Relaxed crystal structures

BaTe3 (P-421m), relaxed in HSE06:
{"group": "P-42_1m", "cell": {"a": 7.994, "c": 4.462}, "sites": [["Ba", "2a", 0, 0, 0], ["Te", "2c", 0, 0.5, 0.1368], ["Te", "4e", 0.2005, 0.7005, 0.496]]}

Li2BaSiTe4 (I-42m), relaxed in HSE06:
{"group": "I-42m", "cell": {"a": 7.527, "c": 8.934}, "sites": [["Li", "4d", 0, 0.5, 0.25], ["Ba", "2a", 0, 0, 0], ["Si", "2b", 0, 0, 0.5], ["Te", "8i", 0.1925, 0.1925, 0.338]]}

Ba2CdGe2O7 (P-421m), relaxed in HSE06:
{"group": "P-42_1m", "cell": {"a": 8.668, "c": 5.549}, "sites": [["Ba", "4e", 0.1668, 0.6668, 0.4941], ["Cd", "2a", 0, 0, 0], ["Ge", "4e", 0.3631, 0.8631, 0.054], ["O", "2c", 0, 0.5, 0.8318], ["O", "4e", 0.3603, 0.8603, 0.7442], ["O", "8f", 0.0778, 0.1963, 0.792]]}

Mg2Ge3O8 (P4332), relaxed in HSE06:
{"group": "P4_332", "cell": {"a": 8.244}, "sites": [["Mg", "8c", 0.0025, 0.0025, 0.0025], ["Ge", "12d", 0.125, 0.3745, 0.8755], ["O", "8c", 0.386, 0.386, 0.386], ["O", "24e", 0.0942, 0.1435, 0.3967]]}
